Relaxed structures: amorphous SiO2/HfO2 with an oxide layer of 75% Ge and 25% Hg

Each slab has the added oxide between SiO2 below and HfO2 above. Learned potentials melted, quenched and relaxed it. DFT then relaxed only its middle, for up to 12 steps.

A slab (Ge6Hf24Hg2O110Si24), relaxed in r2SCAN:
166
Lattice="10.5 0 0 0 10.5 0 0 0 29" pbc="T T F"
O 7.79 6.24 5.182
O 4.939 6.402 5.234
O 10.41 6.859 5.172
O 6.233 4.165 5.407
O 9.533 4.225 5.513
O 0.733 9.463 5.544
O 2.525 7.428 5.557
O 2.498 0.951 5.722
Si 6.339 5.727 5.737
O 10.414 1.648 5.829
O 7.831 2.153 5.804
Si 9.263 5.832 5.765
Si 0.988 7.881 5.893
O 5.089 1.95 5.966
Si 1.001 0.464 6.17
Si 9.294 2.764 6.238
Si 6.422 2.822 6.275
Si 3.802 6.824 6.349
Si 3.625 1.691 6.634
O 2.949 3.075 7.121
O 6.349 5.993 7.344
O 4.55 7.909 7.314
O 3.467 5.588 7.382
O 9.305 6.053 7.389
O 0.857 7.606 7.495
O 1.061 4.887 7.732
O 0.977 0.293 7.776
O 7.126 8.416 7.819
O 3.947 0.714 7.867
O 9.174 3.035 7.862
O 6.599 3.22 7.862
Si 2.572 4.368 7.995
Si 5.906 7.375 8.049
Si 0.24 6.236 8.125
O 9.079 9.995 8.507
O 6.504 0.295 8.612
Si 7.905 3.385 8.839
Si 7.565 9.588 8.838
Si 0.054 10.418 9.026
Si 4.976 0.557 9.072
O 2.708 3.959 9.568
O 8.065 4.839 9.614
O 5.637 7.199 9.632
O 0.315 6.41 9.703
O 0.777 9.273 9.908
O 10.399 1.219 9.951
O 4.868 1.849 10.036
O 4.466 9.811 9.963
O 7.765 2.36 10.091
O 7.424 9.021 10.364
Si 6.433 7.835 10.896
Si 2.359 3.764 11.161
Si 8.146 5.301 11.201
Si 0.512 6.199 11.301
Si 0.119 1.459 11.532
O 7.3 6.645 11.525
Si 1.142 9.118 11.484
Si 4.189 9.553 11.529
Si 4.776 1.974 11.638
O 1.238 2.644 11.555
O 1.789 5.226 11.623
Si 7.752 2.533 11.726
O 9.654 5.47 11.737
O 2.733 8.96 11.727
O 3.755 3.221 11.892
O 0.583 7.678 11.97
O 5.38 8.516 11.963
O 7.553 4.091 12.069
O 0.617 0.018 12.169
O 6.299 1.921 12.232
O 9.175 1.866 12.174
O 4.163 0.548 12.29
O 8.712 7.608 14.197
Hg 7.266 8.927 14.43
O 2.051 1.765 14.516
O 7.896 2.503 14.472
O 5.904 10.44 14.491
Hf 3.588 0.515 14.763
O 3.169 9.139 14.827
Ge 6.614 1.492 14.964
O 4.985 2.251 15.028
O 1.208 4.666 15.109
O 8.829 4.907 15.325
Ge 1.51 3.028 15.603
Ge 8.893 6.601 15.633
O 2.684 6.721 15.996
O 10.418 2.522 16.225
Hf 8.523 3.292 16.37
O 10.437 6.925 16.412
Ge 4.783 3.307 16.512
O 6.168 4.353 16.489
Ge 1.302 5.792 16.515
O 7.153 1.454 16.627
O 3.039 3.32 16.583
O 7.496 7.128 16.589
O 3.486 0.393 16.661
Hf 2.984 8.516 16.754
Hg 10.287 0.646 17.927
O 1.289 4.69 17.907
O 5.017 2.419 18.047
O 8.246 4.852 18.013
Hf 6.669 6.069 18.03
O 4.518 7.85 17.952
O 1.864 9.654 18.124
O 8.447 10.061 18.235
O 8.649 2.375 18.395
O 4.736 5.295 18.418
O 1.992 7.122 18.355
O 5.18 10.43 18.504
Hf 6.924 0.973 18.627
Hf 3.234 0.924 18.651
O 1.386 1.883 18.658
Ge 3.473 6.433 19.024
O 6.863 7.659 19.364
Hf 1.536 3.681 19.594
O 10.175 7.582 19.694
Hf 5.013 3.631 19.806
Hf 8.382 3.794 19.757
Hf 1.391 8.594 19.837
Hf 8.65 8.798 19.814
Hf 5.149 8.89 19.769
O 6.686 2.443 20.014
O 3.364 2.513 19.978
O 10.258 4.387 20.236
O 3.11 5.014 20.187
O 6.72 5 20.16
O 3.291 10.172 20.244
O 3.507 7.638 20.312
O 10.346 10.05 20.28
O 6.874 10.116 20.307
O 1.536 3.721 21.906
O 5.034 3.72 21.906
O 8.535 3.72 21.907
O 1.533 8.97 21.908
O 5.035 8.97 21.91
O 8.535 8.97 21.91
O 1.536 0.995 22.102
O 5.038 0.995 22.102
O 8.535 0.994 22.107
O 1.538 6.246 22.099
O 5.035 6.245 22.103
O 8.536 6.243 22.106
Hf 3.286 5.131 22.391
Hf 6.784 5.132 22.391
Hf 10.287 5.131 22.39
Hf 3.285 10.382 22.391
Hf 6.785 10.381 22.396
Hf 10.286 10.381 22.394
Hf 1.537 2.468 23.489
Hf 5.036 2.466 23.49
Hf 8.536 2.466 23.491
Hf 1.537 7.715 23.49
Hf 5.035 7.716 23.492
Hf 8.537 7.716 23.492
O 3.287 1.319 23.916
O 6.785 1.319 23.921
O 10.286 1.318 23.917
O 3.285 3.759 23.863
O 6.782 3.758 23.862
O 10.286 3.758 23.86
O 3.286 6.568 23.919
O 6.784 6.569 23.916
O 10.289 6.566 23.915
O 3.282 9.009 23.861
O 6.785 9.008 23.867
O 10.286 9.006 23.864

A slab (Ge6Hf24Hg2O110Si24), relaxed in r2SCAN:
166
Lattice="10.5 0 0 0 10.5 0 0 0 29" pbc="T T F"
O 7.074 5.351 5.219
O 8.519 3.264 5.29
O 4.987 6.878 5.379
O 9.658 9.838 5.41
O 0.181 1.954 5.558
O 0.359 4.674 5.57
O 2.232 6.563 5.648
O 10.15 7.222 5.581
O 5.812 2.971 5.657
O 3.707 4.437 5.693
O 7.643 7.976 5.659
Si 7.146 3.866 5.887
Si 6.57 6.749 5.869
Si 9.993 3.36 5.981
Si 3.713 6.039 6.041
Si 9.18 8.419 6.086
Si 0.029 0.477 6.21
Si 0.732 6.16 6.15
O 3.584 1.677 6.302
Si 4.358 3.107 6.391
O 1.559 10.446 6.418
Si 2.772 0.63 7.26
O 7.267 3.893 7.512
O 6.54 6.491 7.457
O 9.819 3.483 7.592
O 3.912 6.239 7.645
O 9.779 0.637 7.654
O 9.44 8.628 7.705
O 0.684 6.24 7.78
O 3.672 9.899 7.862
O 4.418 3.445 7.961
O 2.139 1.494 8.488
Si 8.556 4.02 8.467
Si 5.299 6.483 8.469
Si 9.726 9.904 8.73
O 8.817 5.601 8.79
Si 10.297 6.199 9.12
O 5.264 7.998 9.051
Si 4.254 9.245 9.251
Si 4.534 3.865 9.514
O 5.427 5.25 9.538
O 0.589 10.192 9.636
O 8.454 3.084 9.784
O 8.467 10.002 9.757
Si 1.445 1.087 9.88
O 10.272 7.607 9.956
O 4.988 10.469 10.006
O 0.438 5.143 10.17
O 3.096 8.678 10.223
O 0.444 2.252 10.346
O 5.063 2.529 10.264
O 3.195 4.177 10.388
O 2.717 1.046 10.894
Si 4.353 1.189 10.864
Si 9.473 2.564 10.941
Si 8.456 10.215 11.376
O 3.246 6.428 11.601
Si 10.411 7.87 11.576
O 9.016 1.208 11.668
Si 2.958 8.014 11.701
Si 0.12 5.005 11.759
Si 3.009 4.863 11.852
O 9.591 3.781 12.02
O 1.392 8.281 12.05
O 9.389 9.042 12.006
O 7.01 10.184 12.091
O 10.028 6.433 12.269
O 4.783 1.081 12.404
O 1.521 4.63 12.443
O 4.022 8.551 12.783
O 3.994 4.211 12.97
Si 6.135 0.593 13.122
O 7.009 1.901 13.488
O 7.029 7.676 13.576
Hf 5.233 8.215 14.311
O 6.331 4.521 14.4
O 5.689 10.246 14.428
Ge 4.577 4.596 14.575
Ge 7.18 3.059 14.744
O 1.469 10.368 14.738
O 4.246 6.312 14.86
O 1.426 7.47 14.863
Ge 8.19 7.698 14.866
Hg 1.183 1.814 15.041
O 9.02 6.213 15.147
O 9.425 8.965 15.058
O 8.868 3.23 15.216
O 1.125 3.78 15.214
Ge 0.659 8.969 15.359
O 4.151 3.359 15.793
Hf 10.203 4.864 15.906
O 4.03 8.655 15.902
O 6.951 8.113 16.084
Hg 4.27 0.387 16.297
O 6.801 2.309 16.32
Hf 2.823 7.133 16.284
Ge 8.423 2.431 17.011
O 9.553 1.123 17.125
O 1.145 8.684 17.12
O 3.194 5.388 17.197
O 0.646 6.055 17.273
O 9.261 4 17.505
Ge 4.172 3.882 17.566
O 5.712 4.75 17.717
O 6.058 10.423 17.673
O 2.474 0.555 17.778
Hf 7.186 8.714 17.995
O 9.247 9.224 18.152
O 3.178 7.541 18.32
Hf 10.12 7.434 18.351
O 4.603 2.337 18.537
O 8.181 6.878 18.466
O 2.547 3.612 18.582
O 7.97 2.151 18.865
O 5.775 7.798 18.913
Hf 2.352 9.236 18.889
Hf 9.471 0.522 19.086
Hf 2.369 5.791 19.139
Hf 6.166 5.921 19.237
Hf 5.898 1.007 19.276
Hf 2.328 1.782 19.332
O 0.289 2.241 19.378
Hf 9.466 3.799 19.488
O 1.077 7.65 19.601
O 0.522 4.989 19.811
O 4.209 5.283 19.847
O 0.84 10.328 19.784
O 7.598 10.259 19.788
O 4.027 10.431 19.788
O 7.72 4.734 19.906
O 2.429 1.089 21.458
O 5.934 1.086 21.457
O 9.431 1.089 21.461
O 2.428 6.34 21.459
O 5.933 6.336 21.455
O 9.434 6.337 21.455
O 5.932 3.809 21.648
O 2.432 3.81 21.654
O 9.433 3.809 21.657
O 2.431 9.062 21.657
O 5.933 9.058 21.651
O 9.431 9.06 21.651
Hf 0.682 4.925 21.943
Hf 4.182 4.924 21.939
Hf 7.683 4.923 21.938
Hf 0.68 10.176 21.943
Hf 4.182 10.174 21.94
Hf 7.682 10.175 21.942
Hf 2.432 2.337 23.043
Hf 5.932 2.338 23.041
Hf 9.431 2.338 23.047
Hf 2.431 7.588 23.045
Hf 5.932 7.586 23.041
Hf 9.431 7.587 23.041
O 0.681 1.043 23.418
O 4.181 1.041 23.412
O 7.682 1.043 23.417
O 0.679 6.293 23.418
O 4.184 6.29 23.413
O 7.683 6.292 23.411
O 0.682 3.486 23.471
O 4.183 3.483 23.466
O 7.678 3.486 23.468
O 0.679 8.735 23.469
O 4.183 8.732 23.467
O 7.68 8.734 23.468

A slab (Ge6Hf24Hg2O110Si24), relaxed in r2SCAN:
166
Lattice="10.5 0 0 0 10.5 0 0 0 29" pbc="T T F"
O 1.726 0.815 5.211
O 8.563 4.352 5.265
O 8.873 7.211 5.344
O 9.904 9.843 5.332
O 4.494 1.259 5.41
O 7.326 1.817 5.535
O 9.898 2.016 5.569
O 2.766 3.223 5.592
O 5.592 3.574 5.816
Si 0.227 0.651 5.873
Si 2.967 1.622 5.903
Si 8.208 5.837 5.921
O 6.58 5.995 5.873
Si 8.563 2.838 5.95
Si 5.797 2.002 6.078
O 1.761 5.754 6.097
Si 9.53 8.482 6.16
Si 2.728 4.519 6.546
Si 5.654 4.928 6.682
O 0.451 7.987 6.714
O 4.114 5.325 6.807
Si 1.43 6.865 7.248
O 8.553 8.902 7.373
O 0.432 0.506 7.489
O 2.876 1.287 7.498
O 8.64 5.703 7.492
O 5.712 1.647 7.649
O 8.455 3.114 7.564
O 2.737 7.598 7.878
O 2.188 3.916 7.961
O 6.353 4.644 8.128
Si 7.969 4.474 8.338
Si 1.719 0.686 8.473
O 0.811 6.047 8.5
O 6.681 10.021 8.791
Si 8.082 9.222 8.871
Si 6.06 0.992 9.052
Si 1.565 4.762 9.201
Si 2.951 8.264 9.377
O 1.887 9.689 9.363
O 8.019 7.714 9.492
O 1.606 1.501 9.847
O 7.021 2.004 9.781
O 8.292 4.295 9.88
O 4.339 8.935 9.853
O 8.971 10.225 9.856
O 4.745 0.889 9.997
O 2.968 5.042 9.956
O 0.519 4.259 10.312
O 2.588 7.403 10.677
Si 7.727 3.042 10.775
Si 1.62 0.226 10.877
Si 8.184 7.101 11.02
Si 4.453 10.149 10.987
O 9.019 2.15 11.199
O 9.646 6.37 11.196
Si 9.155 0.507 11.322
Si 2.985 5.91 11.314
O 6.901 6.161 11.35
O 0.263 0.162 11.623
O 2.96 10.406 11.648
O 6.574 3.654 11.741
Si 0.134 5.162 11.668
O 8.023 8.42 11.864
O 4.428 5.598 11.968
Si 6.02 5.137 12.229
O 1.652 5.609 12.195
O 5.443 10.015 12.223
O 8.399 0.221 12.674
O 9.88 4.323 12.799
O 10.372 8.8 13.629
Hf 8.383 8.922 13.709
O 6.144 5.111 13.833
Si 5.473 10.396 13.852
O 5.218 1.475 14.016
Hg 10.368 2.805 13.961
O 8.264 6.901 13.983
O 4.322 9.436 14.534
O 6.752 9.772 14.633
O 0.11 1.176 15.043
Ge 7.231 5.952 14.958
O 0.949 6.603 15.141
Ge 0.24 8.218 15.192
O 6.154 7.152 15.733
Hg 5.072 2.433 15.771
Ge 5.038 8.458 15.807
O 1.45 9.257 15.888
O 7.957 4.822 16.047
Ge 2.353 6.287 16.084
O 9.205 8.451 16.058
Ge 1.148 0.444 16.219
O 3.042 4.739 16.162
O 3.457 7.66 16.2
O 2.74 1.138 16.545
O 5.11 9.178 17.441
O 4.896 3.318 17.578
O 0.076 0.266 17.655
O 9.812 6.297 17.822
O 9.903 2.951 17.875
O 1.985 6.474 17.875
O 7.423 2.758 17.957
Hf 8.545 4.632 18.03
Hf 8.577 7.983 17.962
O 7.748 9.949 18.003
O 7.308 6.42 18.056
O 4.516 6.346 18.162
Hf 8.734 1.245 18.343
O 2.319 2.849 18.305
Hf 3.424 4.607 18.263
Ge 3.072 1.178 18.362
Hf 3.436 8.084 18.385
O 2.528 9.926 18.376
O 4.73 1.075 19.028
O 10.053 8.338 19.297
Hf 6.128 9.812 19.341
Hf 5.979 2.882 19.366
Hf 0.585 6.388 19.437
Hf 0.644 2.991 19.505
Hf 5.957 6.349 19.524
Hf 0.789 9.949 19.507
O 9.981 4.678 19.718
O 4.778 4.489 19.795
O 7.293 4.589 19.818
O 4.808 8.26 19.813
O 7.201 1.119 19.912
O 9.973 1.173 19.892
O 2.006 4.781 19.868
O 1.994 8.06 19.937
O 7.326 8.169 19.871
O 2.039 1.171 19.961
O 0.882 2.901 21.581
O 6.132 2.901 21.587
O 0.88 6.402 21.582
O 6.129 6.404 21.587
O 0.879 9.901 21.582
O 6.128 9.902 21.588
O 3.41 2.902 21.781
O 8.659 2.903 21.784
O 3.408 6.402 21.781
O 8.657 6.405 21.785
O 3.407 9.902 21.782
O 8.656 9.903 21.785
Hf 2.296 1.152 22.065
Hf 7.546 1.153 22.073
Hf 2.297 4.65 22.066
Hf 7.547 4.653 22.071
Hf 2.295 8.152 22.066
Hf 7.544 8.153 22.074
Hf 4.882 2.901 23.171
Hf 10.134 2.902 23.169
Hf 4.88 6.401 23.172
Hf 10.133 6.402 23.169
Hf 4.879 9.901 23.172
Hf 10.133 9.902 23.169
O 0.928 1.153 23.537
O 6.176 1.151 23.544
O 0.928 4.65 23.537
O 6.177 4.651 23.541
O 0.928 8.152 23.54
O 6.176 8.152 23.547
O 3.735 1.153 23.594
O 8.987 1.153 23.598
O 3.736 4.652 23.595
O 8.989 4.654 23.597
O 3.735 8.152 23.593
O 8.988 8.154 23.598

A slab (Ge6Hf24Hg2O110Si24), relaxed in r2SCAN:
166
Lattice="10.5 0 0 0 10.5 0 0 0 29" pbc="T T F"
O 9.453 1.031 5.219
O 2.692 1.472 5.231
O 0.976 9.902 5.211
O 9.105 8.671 5.417
O 3.424 9.337 5.404
O 3.265 4.152 5.454
O 4.354 6.725 5.477
O 8.498 3.562 5.6
Si 9.963 10.041 5.73
O 0.69 3.065 5.849
Si 2.359 10.477 5.826
O 5.934 4.643 5.889
O 8.193 6.123 5.944
Si 9.647 2.476 6.014
Si 2.338 2.895 5.981
Si 4.397 5.188 6.092
Si 4.208 8.184 6.224
Si 7.524 4.675 6.329
O 5.645 8.907 6.502
Si 8.807 7.499 6.551
O 10.143 7.243 7.414
O 9.979 10.101 7.352
O 2.252 0.192 7.458
O 2.799 2.696 7.538
O 9.347 2.107 7.577
O 3.351 7.867 7.577
O 7.481 0.161 7.704
O 3.961 5.355 7.66
O 7.769 8.031 7.657
Si 6.704 9.219 7.687
O 7.533 4.379 7.915
Si 9.003 0.622 8.134
Si 2.952 1.328 8.402
Si 3.072 6.487 8.412
O 1.5 6.109 8.546
O 4.458 0.77 8.666
Si 0.14 6.909 8.911
O 5.893 9.087 9.058
Si 7.397 4.127 9.499
O 9.746 5.767 9.59
O 9.179 0.642 9.694
O 2.095 1.375 9.759
Si 4.951 10.158 9.797
O 6.412 2.905 9.941
O 3.621 6.701 9.923
O 0.892 3.715 10.084
O 6.922 5.534 10.14
O 0.127 8.102 10.05
O 8.77 3.587 10.173
Si 10.051 4.505 10.536
O 3.864 9.255 10.595
O 5.861 0.457 10.848
Si 1.478 2.41 10.823
Si 4.101 7.698 11.112
O 8.282 7.667 11.127
Si 6.444 1.9 11.226
Si 9.317 0.877 11.269
Si 7.039 6.659 11.288
O 5.7 7.53 11.361
Si 9.73 8.321 11.438
O 0.196 1.716 11.603
O 2.716 2.893 11.742
O 7.957 1.614 11.822
O 9.51 9.891 11.842
O 10.106 4.929 12.091
O 5.407 2.521 12.317
O 3.366 7.325 12.495
O 7.2 5.814 12.686
Si 3.852 2.417 12.793
O 10.384 7.769 12.81
O 3.425 0.902 13.157
Hg 9.675 3.604 13.505
O 3.691 3.404 14.044
Ge 6.991 6.322 14.315
Hg 4.14 7.461 14.38
O 2.272 9.104 14.37
O 7.044 8.03 14.582
Hf 0.512 8.314 14.596
Ge 3.218 0.06 14.66
O 9.291 2.056 14.697
O 5.764 5.221 14.968
O 4.822 10.075 15.082
O 8.41 5.751 15.228
Ge 4.319 4.293 15.361
O 10.233 9.758 15.643
O 3.006 5.415 15.684
O 2.24 0.934 15.788
O 0.833 6.77 15.761
Hf 6.37 9.298 16.033
O 7.382 0.497 16.14
Ge 8.362 1.901 16.129
O 0.593 4.098 16.227
Si 1.506 5.428 16.325
O 5.066 7.529 16.322
O 7.476 3.377 16.638
O 4.652 3.301 16.708
Ge 8.084 5.021 16.748
Hf 0.725 0.43 16.913
O 9.508 1.845 17.511
O 7.338 8.41 17.845
O 5.174 9.58 17.782
O 9.341 5.225 17.927
O 1.51 9.466 17.909
O 1.665 5.386 17.999
O 6.852 5.549 17.952
O 1.465 2.046 18.121
Hf 0.286 3.682 18.261
Hf 5.454 7.342 18.27
O 6.334 1.777 18.54
Hf 5.479 3.785 18.452
O 4.453 5.543 18.599
Ge 5.417 0.313 18.941
O 3.806 7.726 19.38
O 9.052 0.095 19.565
O 3.808 0.35 19.59
O 4.015 3.248 19.612
Hf 2.3 9.031 19.645
Hf 8.143 1.814 19.698
O 9.267 3.478 19.7
Hf 8.168 5.502 19.75
Hf 2.744 5.705 19.68
Hf 8.141 8.778 19.675
Hf 2.533 1.952 19.787
O 9.213 7.163 19.89
O 1.448 3.848 20.088
O 6.755 3.844 20.132
O 6.631 7.155 20.115
O 1.478 7.221 20.194
O 6.584 10.428 20.203
O 1.387 0.266 20.293
O 2.58 1.96 21.832
O 7.831 1.96 21.834
O 2.58 5.454 21.83
O 7.83 5.456 21.835
O 2.579 8.959 21.828
O 7.828 8.958 21.833
O 0.052 1.963 22.028
O 5.302 1.955 22.022
O 0.051 5.458 22.026
O 5.302 5.452 22.027
O 0.051 8.959 22.028
O 5.301 8.954 22.024
Hf 1.167 0.21 22.314
Hf 6.418 0.205 22.315
Hf 1.17 3.711 22.316
Hf 6.42 3.704 22.315
Hf 1.165 7.208 22.312
Hf 6.416 7.204 22.316
Hf 3.834 1.954 23.416
Hf 9.083 1.959 23.419
Hf 3.831 5.452 23.416
Hf 9.082 5.457 23.419
Hf 3.829 8.953 23.413
Hf 9.079 8.957 23.418
O 2.537 0.205 23.787
O 4.978 0.204 23.837
O 7.786 0.208 23.79
O 10.228 0.209 23.84
O 2.539 3.708 23.791
O 4.981 3.701 23.841
O 7.788 3.708 23.792
O 10.231 3.71 23.845
O 2.535 7.209 23.783
O 4.976 7.202 23.839
O 7.785 7.211 23.79
O 10.227 7.207 23.841

A slab (Ge6Hf24Hg2O110Si24), relaxed in r2SCAN:
166
Lattice="10.5 0 0 0 10.5 0 0 0 29" pbc="T T F"
O 9.097 1.572 5.157
O 8.231 4.339 5.245
O 7.171 6.848 5.247
O 8.261 9.441 5.302
O 0.413 10.182 5.546
Si 9.341 0.075 5.808
Si 8.939 3.014 5.948
O 5.529 4.785 5.917
Si 7.1 5.345 5.927
Si 7.196 8.347 5.934
O 3.192 10.084 5.898
O 5.653 8.899 5.952
O 5.599 0.946 6.131
O 2.897 3.779 6.37
O 10.487 3.394 6.459
Si 4.717 10.113 6.518
Si 1.708 10.411 6.529
O 1.726 1.472 6.968
O 7.702 2.66 6.972
Si 1.526 3.075 7.033
Si 4.393 4.19 6.975
Si 6.295 1.896 7.269
O 9.164 0.213 7.425
O 7.541 5.536 7.487
O 7.702 8.119 7.464
O 5.116 2.912 7.671
O 1.435 9.415 7.786
O 4.487 10.1 8.127
O 4.138 5.215 8.208
Si 7.386 6.855 8.43
O 6.744 0.899 8.461
O 1.603 3.578 8.566
Si 8.28 0.438 8.746
O 5.848 6.997 8.929
O 9.1 1.703 9.295
Si 1.44 9.147 9.378
Si 4.848 5.866 9.49
O 1.23 7.567 9.628
O 8.373 6.707 9.711
Si 4.229 10.226 9.711
O 8.066 9.794 9.877
O 2.917 9.347 9.996
Si 1.239 3.872 10.111
O 0.371 10.051 10.209
O 3.805 1.176 10.307
O 10.139 3.844 10.329
O 5.633 4.724 10.335
O 3.79 6.704 10.331
O 5.475 9.691 10.547
Si 9.175 2.592 10.613
O 1.701 5.293 10.625
Si 2.217 6.786 10.656
O 7.688 3.091 10.938
O 2.003 2.837 11.071
Si 6.973 9.533 11.072
Si 8.191 6.822 11.334
Si 6.678 4.222 11.471
Si 2.877 1.593 11.581
O 7.145 8.02 11.594
Si 0.233 0.246 11.696
O 9.885 1.636 11.707
O 7.548 5.485 11.969
O 1.779 0.518 12.125
O 9.552 7.117 12.136
O 2.154 7.477 12.103
O 7.227 0.008 12.338
O 5.938 3.576 12.731
O 3.85 1.905 12.841
O 9.919 9.84 12.757
O 3.549 4.456 13.078
O 0.67 5.361 13.332
Si 4.555 3.23 13.482
Si 2.346 7.891 13.637
Ge 8.402 10.186 13.603
Ge 10.212 6.785 13.721
O 3.429 9.084 13.729
Ge 2.224 5.028 14.043
O 0.838 8.075 14.222
O 2.927 6.61 14.516
O 8.512 1.073 14.62
O 7.97 8.892 14.685
O 4.872 3.116 15.056
O 9.216 6.527 15.118
Ge 3.752 10.095 15.126
O 1.866 3.889 15.242
O 2.326 0.561 15.267
O 5.118 0.616 15.388
Hg 5.11 6.893 15.679
Hg 6.686 4.854 15.825
Hf 1.78 2.176 16.189
O 4.14 8.815 16.308
Hf 8.543 7.986 16.388
Hf 8.523 1.346 16.54
O 10.24 2.408 16.554
O 7.189 2.898 16.586
Hf 5.253 2.046 16.873
O 9.409 9.894 16.929
O 3.38 2.85 17.232
O 6.787 8.278 17.589
O 6.754 0.648 17.659
O 8.31 6.354 17.736
O 10.376 7.778 17.653
O 1.447 1.151 17.939
O 4.212 0.462 18.14
Hf 4.938 9.083 18.224
O 5.406 3.9 18.333
O 3.921 7.215 18.265
O 1.291 4.279 18.359
Ge 10.218 9.371 18.489
Hf 0.045 2.64 18.637
Hf 10.247 5.861 18.551
O 9.089 1.248 18.727
O 9.061 4.026 18.79
Hf 3.407 3.987 18.99
Hf 7.142 4.107 19.427
Hf 7.471 0.457 19.544
Hf 2.599 0.631 19.531
Hf 7.619 7.438 19.479
O 8.76 9.213 19.494
O 1.259 6.608 19.705
O 0.927 9.689 19.699
Ge 2.878 7.337 19.81
O 3.428 9.094 19.753
O 3.626 2.359 19.942
O 6.247 9.27 19.948
O 6.662 2.279 20.047
O 6.423 5.883 20.021
O 3.683 5.744 20.119
O 9.184 6.303 20.083
O 1.074 2.116 20.176
O 2.321 0.603 21.671
O 7.574 0.61 21.678
O 2.324 4.106 21.672
O 7.574 4.1 21.678
O 2.323 7.604 21.676
O 7.573 7.604 21.677
O 5.046 0.606 21.867
O 10.294 0.604 21.867
O 5.046 4.104 21.871
O 10.296 4.106 21.869
O 5.047 7.604 21.871
O 10.294 7.605 21.87
Hf 0.91 2.355 22.153
Hf 6.163 2.355 22.163
Hf 0.911 5.856 22.159
Hf 6.16 5.853 22.161
Hf 0.911 9.355 22.157
Hf 6.16 9.356 22.158
Hf 3.574 0.603 23.256
Hf 8.826 0.604 23.261
Hf 3.574 4.102 23.259
Hf 8.826 4.103 23.262
Hf 3.575 7.603 23.26
Hf 8.825 7.604 23.261
O 2.28 2.355 23.626
O 7.531 2.357 23.641
O 2.28 5.855 23.634
O 7.531 5.856 23.634
O 2.28 9.358 23.631
O 7.53 9.358 23.631
O 4.721 2.352 23.685
O 9.974 2.353 23.682
O 4.722 5.853 23.685
O 9.972 5.854 23.685
O 4.721 9.354 23.682
O 9.972 9.355 23.685
